Relaxed structures: CrHf on amorphous HfO2

The learned potential PET-MAD made the oxide and the electrode by melting and quenching. DFT then relaxed the atoms toward forces of 0.1 eV/Å.

A periodic stack of oxide and electrode (Cr36Hf77O84), relaxed in r2SCAN:
197
Lattice="10.5 0 0 0 10.5 0 0 0 26.307" pbc="T T T"
O 3.325 0.943 0.054
Hf 5.869 3.666 0.135
Hf 2.202 4.741 0.063
Hf 1.356 1.321 0.207
Hf 10.313 8.415 0.245
Hf 4.764 10.037 0.306
O 9.823 1.899 0.733
Hf 7.903 0.98 0.847
O 7.955 4.944 0.802
O 5.877 1.792 1.101
O 9.093 9.701 1.298
O 0.228 4.203 1.459
O 1.29 7.931 1.55
O 2.382 5.533 1.793
O 6.839 7.101 1.78
O 9.446 7.11 1.801
O 6.566 9.953 1.798
O 3.974 9.106 1.989
O 5.723 4.299 2.087
O 1.409 1.674 2.178
O 8.062 2.224 2.515
Hf 0.605 6.058 2.548
Hf 7.389 5.317 2.724
Hf 8.136 8.505 2.717
Hf 10.095 2.741 2.787
O 4.211 1.048 3.011
Hf 5.79 2.518 3.157
Hf 2.334 8.59 3.173
O 9.409 4.736 3.451
Hf 5.29 9.883 3.491
Hf 2.509 1.748 3.91
O 1.486 10.208 3.913
O 1.449 7.04 4.042
O 1.189 3.283 4.09
O 7.868 6.677 4.187
O 6.796 8.877 4.234
O 4.094 3.095 4.342
O 9.383 9.091 4.299
O 6.378 1.013 4.41
O 7.039 3.914 4.373
O 3.919 8.767 4.581
O 9.714 1.771 4.775
Hf 8.729 5.223 5.374
Hf 0.053 10.422 5.442
O 4.917 5.758 5.532
O 1.851 1.316 5.817
Hf 7.65 1.877 5.783
O 0.182 5.136 5.89
Hf 7.991 8.478 5.892
Hf 4.412 3.977 6.109
Hf 4.288 7.477 6.141
Hf 0.575 3.124 6.154
O 8.411 10.461 6.286
O 8.706 3.551 6.496
O 8.968 6.851 6.537
O 5.845 2.648 6.599
O 2.486 3.898 6.666
O 6.129 8.204 6.657
O 0.4 8.868 6.704
O 2.535 7.051 6.943
Hf 0.552 6.823 7.062
Cr 2.247 1.183 7.795
Hf 8.124 0.151 8.441
Hf 8.664 3.14 8.543
Cr 0.46 1.776 8.587
Hf 5.741 2.031 8.601
Hf 5.923 8.492 8.649
Hf 0.952 9.511 8.691
Hf 2.342 3.902 8.781
Cr 3.267 7.297 8.855
Cr 3.739 10.404 9
Hf 5.361 5.266 9.403
Cr 8.901 8.435 9.596
Cr 9.909 0.685 10.211
Hf 0.532 6.784 10.207
Cr 2.965 8.802 10.399
Cr 3.135 5.848 10.508
Cr 4.176 3.051 10.584
Cr 7.036 3.587 10.67
Hf 2.11 1.269 10.841
Cr 8.007 1.715 10.835
Hf 10.37 3.589 10.773
Hf 5.587 0.105 11.017
Hf 8.043 6.163 11.041
Cr 8.267 9.539 11.294
Hf 5.218 7.622 11.354
Cr 0.566 9.4 11.694
Cr 2.408 4.138 11.765
Cr 5.801 2.41 12.129
Cr 9.933 1.247 12.387
Hf 5.133 4.889 12.533
Hf 2.251 7.234 12.537
Cr 9.514 8.092 12.507
Cr 8.274 3.512 12.731
Hf 10.247 5.551 12.93
Hf 3.403 9.755 13.028
Cr 7.582 0.916 13.182
Cr 0.983 3.192 13.29
Hf 3.597 2.389 13.641
Hf 6.976 8.766 13.61
Cr 1.15 0.822 13.757
Cr 9.357 10.043 13.897
Cr 5.398 0.441 14.278
Hf 7.507 5.66 14.329
Cr 0.825 9.031 14.277
Cr 6.505 2.772 14.445
Hf 4.769 7.239 14.477
Hf 2.523 5.241 14.664
Hf 9.433 2.262 14.885
Cr 2.367 8.037 15.275
Cr 2.743 0.151 15.405
Cr 9.038 8.004 15.478
Hf 10.155 5.101 15.747
Cr 4.652 9.613 15.892
Cr 5.12 1.782 15.973
Hf 7.562 0.189 16.076
Hf 1.678 2.863 16.059
Cr 7.458 3.46 16.265
Hf 4.955 4.499 16.322
Cr 6.462 7.917 16.593
Hf 0.318 10.384 16.649
Cr 0.447 7.696 16.68
Cr 3.973 6.937 16.797
Hf 7.816 5.8 17.484
Cr 8.443 8.479 17.528
Hf 1.801 5.621 17.694
Hf 3.304 1.176 17.848
Hf 9.559 3.08 17.912
Hf 2.762 8.828 17.897
Hf 6.457 2.123 18.236
Cr 5.421 6.989 18.385
Hf 5.737 9.719 18.497
O 6.916 5.774 19.337
Hf 0.197 7.929 19.368
O 0.893 6.023 19.516
O 8.718 7.859 19.464
O 2.877 1.786 19.813
O 9.355 3.993 19.969
O 2.173 8.548 19.991
O 7.616 1.756 20.253
O 6.861 9.731 20.321
O 10.37 10.028 20.322
Hf 1.798 0.118 20.367
O 5.369 3.088 20.399
O 5.197 7.466 20.381
O 4.297 10.136 20.398
Hf 7.365 4.024 20.478
Hf 7.213 7.544 20.723
Hf 5.7 1.003 21.008
Hf 0.393 4.837 20.996
Hf 8.633 0.088 21.218
Hf 3.38 3.084 21.213
O 2.594 4.983 21.172
O 1.166 2.749 21.436
Hf 3.811 8.469 21.396
O 7.286 5.76 21.747
O 10.047 6.48 21.844
O 2.307 9.912 22.198
O 8.164 8.794 22.312
O 4.283 1.647 22.375
O 7.457 3.407 22.458
O 6.96 0.558 22.631
O 9.56 1.165 22.671
O 4.697 5.647 23.044
O 2.871 7.547 23.041
O 5.125 8.791 22.976
Hf 2.683 5.468 23.142
O 0.689 4.785 23.178
Hf 0.773 2.525 23.383
O 2.9 3.426 23.364
Hf 6.573 5.03 23.474
Hf 7.853 1.967 23.904
Hf 9.903 6.452 23.874
Hf 6.92 9.325 23.923
O 6.694 7.131 23.969
Hf 1.969 9.376 24.129
O 1.946 1.046 24.193
O 9.559 2.987 24.287
O 5.812 3.112 24.344
O 0.582 7.992 24.422
Hf 4.034 1.939 24.469
Hf 4.616 7.326 24.48
O 8.338 5.289 24.621
O 5.314 0.398 24.797
O 7.932 0.223 25.132
O 3.022 6.017 25.112
O 8.772 7.834 25.304
O 3.468 8.872 25.339
O 1.178 3.102 25.559
O 5.708 5.579 25.577
O 0.249 5.635 25.656
O 5.946 8.468 25.776
O 7.701 2.728 25.902
O 0.823 10.019 25.899
O 3.861 3.478 26.082
Hf 9.518 3.942 26.074
Hf 7.289 6.745 26.101

A periodic stack of oxide and electrode (Cr36Hf77O84), relaxed in r2SCAN:
197
Lattice="10.5 0 0 0 10.5 0 0 0 25.8076" pbc="T T T"
Hf 6.604 2.595 0.398
O 3.913 6.609 0.696
Hf 4.91 10.246 0.67
O 9.279 5.622 0.848
Hf 5.893 6.521 0.841
O 6.196 8.635 0.767
O 0.706 8.516 0.873
O 1.439 5.915 0.969
O 4.521 1.73 1.217
O 8.806 8.514 1.235
O 3.32 9.106 1.176
O 1.482 0.868 1.275
Hf 10.37 3.993 1.469
Hf 10.216 10.19 1.643
O 1.791 3.332 1.73
Hf 3.161 4.915 1.872
Hf 10.281 7.023 2.111
O 5.192 4.935 2.181
O 6.768 2.509 2.386
O 10.024 2.326 2.612
O 6.842 6.772 2.557
O 5.537 10.246 2.633
O 8.47 0.061 2.74
Hf 7.344 8.82 2.709
O 0.019 5.17 3.131
Hf 1.702 1.822 3.212
O 1.525 7.722 3.166
Hf 3.013 9.15 3.249
Hf 5.022 1.728 3.298
O 3.465 3.009 3.387
O 9.088 7.738 3.616
O 0.737 10.41 3.599
O 3.305 0.59 3.804
Hf 8.338 1.944 3.833
O 8.263 4.081 3.82
Hf 6.521 5.009 3.767
O 2.795 5.441 3.771
O 4.24 7.862 4.014
O 6.446 1.411 4.766
O 1.287 2.953 4.781
O 7.027 8.646 4.768
O 5.288 3.808 4.856
Hf 10.069 4.132 5.04
Hf 2.02 6.965 5.016
O 9.108 0.691 5.287
Hf 3.09 4.034 5.306
O 6.744 6.237 5.319
O 2.377 9.062 5.325
O 0.194 7.762 5.622
Hf 0.198 9.786 5.569
Hf 8.625 7.395 5.714
Hf 5.306 7.659 5.804
O 1.335 5.234 5.916
O 5.067 9.702 6.019
Hf 7.2 10.344 5.953
O 3.725 6.307 6.082
O 3.593 2.1 6.246
O 9.314 5.555 6.227
Hf 3.355 0.109 6.562
Hf 5.85 2.67 6.611
O 8.914 9.171 6.687
Cr 8.752 2.06 6.885
O 1.304 0.021 7.031
Hf 7.931 4.782 7.735
O 7.8 6.97 7.707
Hf 0.618 5.141 7.92
Cr 9.974 2.731 8.008
Cr 5.848 10.13 7.988
Hf 3.654 5.932 8.115
Hf 3.132 2.738 8.365
Cr 8.064 10.024 8.499
Cr 5.413 4.18 8.805
Hf 6.115 7.514 9.041
Hf 1.243 10.306 9.089
Hf 6.968 2.107 9.431
Hf 9.058 7.305 9.416
Cr 9.418 0.973 9.707
Cr 0.827 2.546 9.873
Cr 1.106 7.31 9.928
Hf 4.281 0.075 10.033
Cr 3.319 7.888 9.966
Cr 6.852 5.108 10.221
Hf 2.18 4.819 10.549
Cr 7.312 9.781 10.472
Hf 9.528 4.423 10.645
Cr 4.667 3.32 10.673
Cr 9.628 9.576 10.753
Cr 2.517 1.913 11.082
Cr 4.866 5.822 11.09
Cr 4.546 8.054 11.531
Cr 0.406 0.872 11.823
Cr 0.105 6.909 11.772
Cr 5.433 1.701 11.919
Hf 7.513 6.977 12.049
Hf 1.747 9.096 12.124
Hf 8.386 1.49 12.325
Hf 6.769 3.987 12.434
Cr 1.019 2.872 12.516
Cr 2.685 6.59 12.518
Hf 5.901 9.828 12.847
Hf 3.77 3.891 13.035
Cr 1.212 5.113 13.146
Hf 9.104 9.199 13.223
Cr 5.175 6.604 13.435
Hf 3.117 0.912 13.642
Cr 5.76 1.877 14.143
Hf 9.455 4.164 14.113
Cr 3.66 8.476 14.301
Hf 0.444 7.245 14.523
Hf 0.019 0.914 14.666
Cr 1.837 3.263 14.948
Cr 6.384 8.437 14.911
Cr 7.959 2.151 15.145
Hf 6.009 4.494 15.146
Hf 3.12 5.872 15.101
Cr 7.471 0.07 15.229
Cr 1.855 9.357 15.241
Cr 3.889 2.913 15.648
Cr 4.681 10.012 15.558
Cr 8.992 9.092 15.969
Hf 8.088 6.606 16.081
Cr 5.354 7.261 16.142
Cr 0.359 5.211 16.294
Cr 0.19 2.964 16.462
Hf 2.474 0.941 16.759
Hf 5.868 1.856 16.977
Hf 8.357 3.884 17.126
Hf 3.186 8.116 17.166
Hf 8.985 0.726 17.526
Hf 2.578 4.583 17.546
Hf 0.2 8.048 17.536
Hf 6.377 9.127 17.769
Hf 5.718 5.187 17.932
O 6.588 3.175 18.499
O 2.116 1.024 18.862
Hf 0.649 2.442 18.96
Hf 8.34 6.673 19.303
O 9.653 1.153 19.505
O 1.944 4.033 19.502
O 7.053 8.239 19.547
O 5.251 10.096 19.531
O 10.174 7.66 19.568
O 9.734 5.157 20.045
O 6.538 5.327 20.01
O 4.396 2.37 20.117
Hf 3.509 0.462 20.207
Hf 1.097 6.059 20.177
Hf 6.303 3.045 20.484
O 8.279 3.069 20.915
O 3.074 5.824 21.146
Hf 6.321 9.414 21.078
Hf 3.102 3.626 21.222
O 8.352 9.667 21.26
O 6.765 1.153 21.402
O 2.801 9.35 21.371
Hf 9.01 1.107 21.505
O 2.424 1.643 21.58
O 8.245 6.797 21.567
O 5.183 7.806 21.565
O 1.088 7.379 21.764
O 5.138 4.104 21.892
Hf 9.29 4.493 21.903
O 0.965 4.578 21.852
Hf 6.288 6.098 21.884
Hf 9.873 8.514 21.973
O 4.595 0.282 22.245
O 0.134 10.364 22.2
Hf 3.175 7.476 22.351
O 9.995 2.687 22.718
Hf 2.575 0.128 23.068
O 7.458 4.786 23.054
O 2.966 3.605 23.294
Hf 6.143 0.836 23.452
O 8.232 1.054 23.505
O 4.904 6.214 23.492
O 6.596 9.381 23.539
Hf 1.298 4.695 23.849
O 9.885 5.334 23.783
O 9.353 8.402 23.859
O 2.718 8.767 24.026
Hf 4.706 4.334 24.087
O 2.275 6.343 24.102
O 5.78 2.649 24.281
O 1.342 1.16 24.351
Hf 9.867 1.779 24.512
O 3.829 0.668 24.798
Hf 8.244 5.255 24.913
Hf 7.978 9.054 25.052
O 7.367 6.991 25.157
O 0.663 3.356 25.328
O 6.639 0.61 25.626
O 9.416 0.194 25.704
O 8.565 3.115 25.733
O 3.521 3.917 25.733
O 6.316 4.67 25.675
Hf 2.53 2.049 25.788
Hf 2.303 7.652 25.775

A periodic stack of oxide and electrode (Cr36Hf77O84), relaxed in r2SCAN:
197
Lattice="10.5 0 0 0 10.5 0 0 0 26.0161" pbc="T T T"
Hf 0.796 3.743 0.13
Hf 7.108 3.685 0.13
Hf 1.111 0.188 0.191
O 8.358 0.38 0.173
O 0.267 8.869 0.229
O 7.013 8.774 0.331
Hf 4.413 5.656 0.52
O 6.577 5.506 0.623
O 2.797 7.295 0.56
O 9.023 7.166 0.697
O 5.36 1.178 0.954
Hf 3.759 2.639 1.055
Hf 0.695 7.069 1.099
O 2.395 9.95 1.647
Hf 7.223 7.16 1.661
O 7.362 2.685 1.772
O 1.93 3.088 1.818
O 10.01 3.553 1.789
O 5.131 7.138 1.764
Hf 9.171 1.644 1.853
Hf 4.033 8.804 1.884
O 0.335 0.563 2.11
O 4.352 4.417 2.06
O 0.76 5.742 2.615
O 7.93 0.373 2.918
O 0.226 8.209 2.856
Hf 6.093 1.367 2.973
O 4.189 2.174 3.052
O 5.035 10.008 3.08
O 7.804 5.775 3.396
O 7.155 8.206 3.355
Hf 0.792 3.763 3.468
Hf 1.299 9.827 3.477
O 3.106 8.307 3.71
O 9.373 2.443 3.892
O 6.373 3.175 4.135
Hf 4.461 3.999 4.067
Hf 10.149 6.792 4.231
O 2.564 4.689 4.42
Hf 8.158 4.075 4.55
O 4.95 5.969 4.63
Hf 7.968 9.667 4.572
O 10.126 10.26 4.582
O 10.064 4.831 4.719
O 2.6 0.225 4.813
O 6.242 0.634 4.909
Hf 6.752 6.873 5.032
O 1.093 2.395 5.102
Hf 4.426 9.76 5.088
Hf 2.968 6.651 5.19
O 8.729 7.75 5.323
O 1.112 7.226 5.356
Hf 9.849 1.411 5.716
O 6.279 8.785 5.688
Hf 2.867 2.045 6.015
O 7.654 5.342 6.036
O 8.219 2.673 6.242
O 4.569 3.31 6.16
O 3.723 8.231 6.268
O 8.377 10.447 6.409
O 4.367 0.679 6.621
Hf 6.222 1.887 6.69
O 10.286 1.544 7.725
Hf 8.445 6.417 7.735
Hf 7.081 9.197 7.706
Hf 4.518 4.389 8.078
Hf 3.569 7.737 8.287
Hf 8.71 2.869 8.376
Hf 4.172 0.604 8.778
Hf 1.41 2.501 8.793
Cr 10.248 4.965 9.109
Cr 2.154 5.403 9.132
Cr 6.97 0.894 9.221
Cr 6.024 6.948 9.207
Cr 0.64 7.736 9.222
Hf 9.771 10.456 9.184
Cr 6.015 2.636 9.503
Cr 5.754 9.107 10.02
Cr 1.827 9.502 9.987
Cr 8.217 7.983 10.068
Hf 7.546 4.943 10.187
Cr 4.38 5.796 10.364
Cr 10.385 3.544 10.742
Cr 10.138 6.394 10.732
Cr 1.999 7.246 10.935
Cr 4.109 8.079 10.874
Hf 3.557 3.063 10.981
Cr 1.612 4.961 11.207
Cr 3.511 10.414 11.249
Cr 5.647 1.06 11.291
Cr 7.825 9.703 11.259
Hf 8.431 1.902 11.362
Hf 1.083 1.315 11.759
Cr 6.336 6.639 11.757
Hf 10.369 9.048 11.795
Cr 8.32 7.384 12.392
Hf 5.969 3.87 12.672
Hf 8.986 4.73 12.842
Hf 5.575 8.954 12.826
Cr 4.049 1.155 12.979
Hf 3.784 6.108 13.045
Hf 2.564 9.006 13.273
Hf 0.636 6.705 13.559
Hf 1.804 3.818 13.7
Hf 6.978 1.111 13.836
Cr 9.758 2.35 13.794
Cr 9.846 0.292 13.931
Cr 6.595 6.193 14.117
Hf 7.755 8.794 14.805
Hf 1.928 1.006 14.859
Cr 4.712 10.346 14.953
Hf 4.608 2.725 15.124
Cr 0.217 8.953 15.122
Cr 4.741 7.698 15.245
Cr 8.737 6.37 15.254
Hf 7.605 3.611 15.475
Cr 10.259 5.029 15.452
Cr 2.511 6.772 15.513
Cr 4.992 5.368 15.642
Cr 2.501 8.988 15.932
Cr 8.73 0.626 15.958
Hf 0.007 2.734 16.302
Cr 6.479 0.892 16.59
Cr 5.499 8.94 16.678
Cr 6.603 6.417 16.796
Hf 2.607 4.469 16.884
Hf 0.415 7.181 17.108
Hf 3.846 0.657 17.328
Hf 0.485 10.352 17.335
Hf 8.296 8.667 17.684
Hf 5.869 3.662 17.826
Hf 8.836 4.988 17.823
Hf 3.495 7.31 17.895
Hf 8.231 1.757 18.322
O 2.805 5.143 19.014
O 1.486 7.305 19.023
O 0.85 0.09 19.427
O 3.724 1.06 19.35
O 4.943 3.468 19.699
Hf 0.817 5.449 19.803
O 8.489 8.709 19.768
Hf 5.721 1.458 20.021
O 4.219 7.429 20.007
Hf 0.207 8.662 19.985
O 9.165 4.634 20.099
O 7.834 0.85 20.198
Hf 4.472 5.346 20.181
O 1.075 3.136 20.296
Hf 8.252 6.662 20.297
Hf 1.996 1.354 20.39
O 10.196 6.905 20.93
O 5.756 10.038 20.93
O 6.636 5.476 21.079
Hf 4.035 9.019 21.223
O 1.91 8.824 21.399
Hf 7.742 3.783 21.513
Hf 7.786 9.762 21.497
O 3.389 0.472 21.763
O 6.216 2.408 21.806
O 1.549 5.081 21.846
O 7.214 7.794 21.797
O 9.841 9.542 21.781
Hf 0.303 3.442 22.191
O 4.26 5.48 22.19
O 1.229 1.591 22.388
O 9.007 2.366 22.563
O 9.237 4.908 22.614
O 4.669 8.261 22.946
Hf 6.068 6.486 22.963
Hf 0.71 8.819 23.095
O 3.538 3.136 23.294
O 6.704 4.464 23.453
Hf 2.663 5.135 23.538
Hf 2.877 1.208 23.576
Hf 5.486 2.84 23.616
O 2.013 7.119 23.735
O 7.706 10.143 23.77
O 1.022 3.784 24.027
O 9.847 7.656 23.972
O 4.862 0.892 24.079
O 2.25 9.774 24.276
O 10.274 10.309 24.346
Hf 8.96 1.378 24.356
Hf 9.133 5.752 24.386
O 7.473 6.859 24.359
O 4.533 6.305 24.587
Hf 3.509 8.132 24.649
O 7.026 2.029 24.812
O 8.893 3.9 25.293
Hf 8.831 8.832 25.357
Hf 6.185 0.069 25.506
O 2.543 1.61 25.648
O 5.096 3.595 25.659
O 0.302 5.674 25.721
O 2.753 4.551 25.799
O 10.372 1.85 25.88
O 4.552 9.311 25.909

A periodic stack of oxide and electrode (Cr36Hf77O84), relaxed in r2SCAN:
197
Lattice="10.5 0 0 0 10.5 0 0 0 25.601" pbc="T T T"
Hf 5.559 1.906 0.045
Hf 8.226 4.889 0.075
Hf 5.503 6.978 0.344
Hf 8.497 9.521 0.32
O 1.719 0.336 0.658
O 4.404 0.382 0.868
O 1.95 8.06 0.899
O 6.775 8.665 0.927
O 7.088 0.883 1.044
O 1.448 5.558 1.142
O 9.778 8.015 1.091
O 4.027 5.569 1.359
O 6.899 5.818 1.404
O 4.303 8.216 1.566
O 10.324 2.244 1.712
O 5.462 2.986 1.664
O 9.258 4.777 1.774
O 2.508 2.892 1.931
O 9.111 10.193 2.096
Hf 5.701 9.86 2.345
Hf 0.644 4.057 2.353
Hf 2.735 6.881 2.417
Hf 2.337 0.889 2.571
Hf 8.36 1.592 2.614
Hf 4.234 3.907 2.875
Hf 10.115 8.535 3.018
Hf 7.604 5.407 3.286
O 0.979 10.082 3.324
O 3.866 10.379 3.358
O 6.891 0.578 3.577
O 7.99 3.452 3.646
O 2.42 4.889 3.555
O 5.477 5.287 3.629
O 8.884 6.994 3.595
O 1.139 7.306 3.59
O 5.782 8.771 4.034
O 0.166 3.803 4.23
O 3.606 7.305 4.294
O 9.323 1.274 4.418
O 1.868 1.64 4.386
O 4.154 2.951 4.601
O 9.291 9.338 4.844
O 7.075 6.31 5.123
Hf 4.16 9.289 5.123
Hf 0.533 0.346 5.249
Hf 2.09 3.512 5.29
Hf 7.621 0.12 5.503
Hf 9.139 3.091 5.538
Hf 5.119 6.17 5.465
Hf 1.962 6.876 5.646
Hf 8.533 7.516 5.654
O 1.993 9.158 5.749
O 7.289 2.126 5.858
O 5.331 0.261 5.999
O 3.37 5.344 6.115
O 0.019 7.261 6.093
O 0.458 2.292 6.311
Hf 5.266 2.438 6.42
O 5.794 4.403 6.379
O 1.087 4.937 6.416
O 4.486 7.898 6.637
O 7.269 8.872 6.623
O 3.11 2.693 6.959
Hf 0.609 8.814 7.614
Hf 10.129 5.78 7.672
Cr 7.902 1.867 7.898
Hf 7.049 4.492 7.969
Hf 2.721 4.689 8.138
Hf 5.894 10.117 8.05
Hf 0.344 2.109 8.399
Hf 7.994 8.061 8.569
Hf 3.379 1.519 8.686
Hf 3.876 7.919 8.75
Cr 1.57 7.023 9.169
Cr 6.32 1.781 9.396
Hf 9.038 0.099 9.723
Cr 8.726 3.017 9.749
Cr 4.808 3.593 9.871
Cr 5.371 5.691 10.047
Hf 8.169 5.761 10.242
Cr 10.193 7.784 10.163
Cr 6.104 7.862 10.236
Hf 1.515 9.929 10.248
Hf 0.47 4.826 10.409
Cr 3.22 5.789 10.509
Cr 2.652 2.978 10.588
Cr 6.724 9.871 10.862
Hf 4.383 10.332 10.919
Cr 6.772 3.568 11.062
Cr 8.089 8.266 11.418
Hf 0.12 2.153 11.72
Cr 5.122 2.131 11.862
Hf 1.684 7.246 12.016
Cr 8.738 4.04 12.243
Hf 7.82 1.151 12.45
Cr 2.144 4.116 12.417
Cr 7.016 5.917 12.447
Cr 9.468 6.696 12.375
Hf 4.917 7.802 12.506
Hf 4.611 4.7 12.584
Hf 10.143 9.576 12.636
Hf 2.68 1.296 12.797
Cr 0.269 4.908 13.22
Hf 6.573 3.157 14.15
Hf 2.332 9.139 14.2
Hf 5.199 0.191 14.298
Cr 9.418 2.9 14.315
Cr 8.61 5.378 14.278
Hf 7.692 8.411 14.3
Cr 0.091 7.372 14.41
Cr 0.245 0.877 14.505
Cr 1.393 3.18 14.538
Cr 6.285 6.079 14.471
Cr 3.762 2.993 14.64
Hf 2.7 5.932 14.673
Cr 4.946 7.922 15.296
Hf 8.067 0.855 15.606
Cr 0.028 9.677 15.641
Cr 2.796 1.471 15.653
Cr 0.213 4.832 15.735
Cr 4.957 4.75 15.86
Cr 9.146 6.625 15.938
Cr 8.035 4.025 16.106
Cr 6.926 6.508 16.718
Hf 0.223 2.074 16.828
Hf 5.161 2.03 16.925
Cr 5.882 8.84 16.863
Hf 3.332 9.723 16.976
Hf 1.098 7.297 17.051
Hf 2.542 4.176 17.188
Hf 8.727 8.662 17.398
Cr 6.35 4.474 17.607
Hf 4.195 6.75 17.556
Hf 9.468 4.954 18.074
O 10.332 8.054 18.75
O 0.733 1.47 18.797
O 4.824 1.857 18.956
O 3.002 10.237 19.088
Hf 0.863 9.83 19.168
O 2.63 3.74 19.3
Hf 6.72 6.596 19.331
Hf 2.789 1.762 19.569
O 9.795 3.663 19.707
O 6.531 4.341 19.684
O 6.807 8.649 19.713
Hf 4.763 9.067 19.689
O 8.682 6.009 19.765
O 4.635 6.98 19.82
O 9.39 10.363 19.75
O 7.856 2.11 20.214
Hf 3.266 5.379 20.309
Hf 9.875 1.766 20.525
Hf 0.045 6.964 20.517
Hf 5.902 2.254 20.586
Hf 8.217 4.304 20.947
O 1.084 8.745 20.948
O 1.397 0.832 21.008
O 6.019 0.207 21.134
O 1.742 6.162 21.1
Hf 7.957 9.733 21.076
O 3.895 1.964 21.404
O 9.062 8.099 21.451
O 3.831 9.246 21.661
O 4.472 4.709 21.787
O 7.075 5.783 22.018
O 9.722 5.699 22.087
O 8.833 0.664 22.206
O 9.431 3.095 22.212
O 1.678 3.598 22.21
O 6.764 3.164 22.309
Hf 1.991 9.828 22.38
O 6.984 8.72 22.763
Hf 5.318 9.851 23.028
Hf 2.815 2.285 23.119
Hf 8.334 7.123 23.091
Hf 0.274 4.424 23.33
Hf 5.749 4.783 23.253
O 1.215 1.033 23.561
Hf 8.186 2.009 23.575
O 3.572 0.27 23.778
O 6.392 0.886 23.957
O 1.699 8.742 24.073
O 1.62 5.851 24.166
O 9.361 8.451 24.313
O 4.201 3.161 24.418
O 4.47 5.814 24.52
O 6.985 6.264 24.519
O 9.57 5.916 24.589
O 4.791 8.554 24.572
O 9.527 3.3 24.685
O 1.608 3.269 24.825
O 6.936 3.466 24.873
O 9.175 0.734 24.955
Hf 0.528 7.397 25.156
Hf 2.889 4.816 25.339
Hf 0.436 1.634 25.372
Hf 3.187 9.422 25.529
